Relaxed point defects in La5Ir2O12 (C2/m)

Each is one defect in a periodic cell, named by the atoms that it adds and removes. Nearby atoms may have rearranged, and its site needn't be the most stable one. Unless it was free, the lattice is the bulk crystal's, which may come from another functional.

One interstitial He atom (HeIr4La10O24), relaxed in r2SCAN with the lattice free:
39
Lattice="-6.456 3.1012 -0.0079 -4.2066 -3.1004 -7.3397 -6.4566 -9.3048 -0.0057" pbc="T T T"
O -15.291 -7.789 -6.799
O -8.846 -7.761 -6.792
O -8.812 -4.706 -6.783
O -8.801 -1.54 -6.784
La -13.451 -9.323 -6.322
La -7.012 -6.227 -6.319
O -11.373 -9.327 -4.931
La -8.884 -9.326 -4.902
O -11.4 -6.224 -4.908
O -11.377 -3.123 -4.923
La -8.873 -3.123 -4.897
O -4.944 -3.125 -4.902
O -13.64 -7.854 -4.28
O -7.185 -7.696 -4.276
O -7.185 -4.751 -4.27
O -7.183 -1.494 -4.271
Ir -11.765 -7.754 -3.702
Ir -11.768 -4.696 -3.698
Ir -5.312 -4.652 -3.691
Ir -5.309 -1.594 -3.696
O -9.893 -7.855 -3.117
O -9.894 -4.596 -3.121
O -9.894 -1.651 -3.124
O -3.436 -1.495 -3.117
O -12.134 -6.226 -2.492
La -8.194 -6.225 -2.491
O -5.705 -6.224 -2.462
O -5.677 -3.121 -2.485
La -8.204 -0.022 -2.498
O -5.7 -0.022 -2.472
La -10.082 -3.126 -1.078
La -3.609 -0.019 -1.068
O -8.232 -7.79 -0.601
O -8.243 -4.661 -0.602
O -8.276 -1.605 -0.611
O -1.81 -1.54 -0.604
La -12.887 -6.212 -0.033
La -6.44 -3.137 -0.028
He -6.435 -0.022 -0.028

One Ir vacancy (Ir11La30O72, net moment 1 μB), relaxed in r2SCAN:
113
Lattice="8.6981 3.1017 -7.3311 0.0009 12.3996 -0.0019 10.6384 24.7989 7.3293" pbc="T T T"
La 8.678 9.226 -7.269
La 8.697 15.465 -7.332
O 8.005 6.707 -5.068
O 7.968 15.261 -5.052
O 7.935 9.407 -4.869
La 10.433 12.391 -4.899
O 7.955 12.499 -4.885
La 10.36 18.536 -4.805
O 5.345 4.887 -4.335
O 5.687 10.996 -4.259
O 12.188 14.004 -4.253
O 12.25 16.945 -4.31
O 12.152 23.159 -4.261
O 5.715 7.797 -4.227
O 5.705 13.933 -4.231
O 12.154 20.189 -4.238
Ir 7.571 7.887 -3.666
Ir 7.568 10.946 -3.657
Ir 7.57 14.13 -3.66
O 9.465 10.994 -3.094
O 9.44 13.931 -3.11
O 9.425 20.197 -3.093
O 9.794 17.287 -2.987
La 4.786 6.131 -2.505
O 7.21 9.422 -2.466
La 4.713 12.394 -2.463
O 13.661 18.557 -2.478
La 11.144 21.73 -2.459
O 13.629 21.674 -2.452
O 13.652 24.784 -2.479
O 13.645 27.876 -2.469
O 7.181 12.531 -2.43
La 11.133 15.565 -2.441
O 7.181 15.288 -2.296
O 7.131 19.128 -2.242
La 2.828 9.262 -1.051
La 9.255 12.411 -1.057
La 9.256 18.542 -1.128
La 2.799 3.078 -0.977
La 15.702 21.679 -1.034
La 15.699 27.878 -1.04
O 4.662 10.812 -0.599
O 4.617 13.931 -0.556
O 4.651 17 -0.565
O 11.082 20.128 -0.6
O 11.096 23.265 -0.57
O 17.526 26.328 -0.628
O 17.522 29.412 -0.572
O 17.515 32.56 -0.612
O 17.52 35.619 -0.566
O 4.613 7.764 -0.526
O 11.124 17.029 -0.454
O 11.073 26.322 -0.549
La 6.463 21.61 -0.059
La 6.449 15.47 -0.001
La 12.891 24.808 -0.004
La 12.89 30.995 -0.001
O 1.821 4.665 0.538
O 1.841 10.829 0.54
O 8.267 23.214 0.548
O 14.712 26.321 0.543
O 14.658 29.429 0.457
O 1.782 7.719 0.576
O 1.801 13.895 0.582
O 8.267 13.929 0.616
O 8.255 17.013 0.577
O 8.258 20.16 0.616
O 14.688 23.268 0.555
O 14.7 32.53 0.591
La 3.646 12.359 0.999
La 3.621 18.578 1.021
La 10.084 21.669 1.02
La 10.084 27.885 1.042
La 16.534 37.212 1.031
La 16.518 30.941 1.137
O 5.74 12.362 2.408
O 5.704 18.565 2.432
La 8.192 18.587 2.425
O 5.691 21.671 2.444
O 12.156 21.662 2.437
La 8.221 24.748 2.417
La 14.646 27.968 2.443
La 14.642 34.127 2.439
O 5.714 15.479 2.455
O 12.127 24.792 2.465
O 12.134 27.885 2.474
O 12.128 30.948 2.482
O 9.917 20.191 3.086
O 9.893 23.133 3.08
O 9.919 26.392 3.123
O 9.904 29.356 3.123
Ir 5.344 13.951 3.638
Ir 5.322 20.142 3.649
Ir 5.324 23.187 3.64
Ir 5.312 17.001 3.655
Ir 11.764 23.24 3.662
Ir 11.76 26.293 3.686
Ir 11.739 29.456 3.705
Ir 11.776 32.498 3.672
O 7.173 17.101 4.232
O 7.191 20.041 4.234
O 7.163 23.281 4.21
O 7.181 26.244 4.214
O 13.634 32.584 4.226
O 13.635 35.554 4.24
O 13.591 26.408 4.253
O 13.53 29.345 4.321
La 8.897 21.648 4.877
O 11.398 24.764 4.866
La 8.864 27.884 4.931
O 11.342 27.862 4.932
O 11.37 30.99 4.888
O 11.383 34.068 4.882
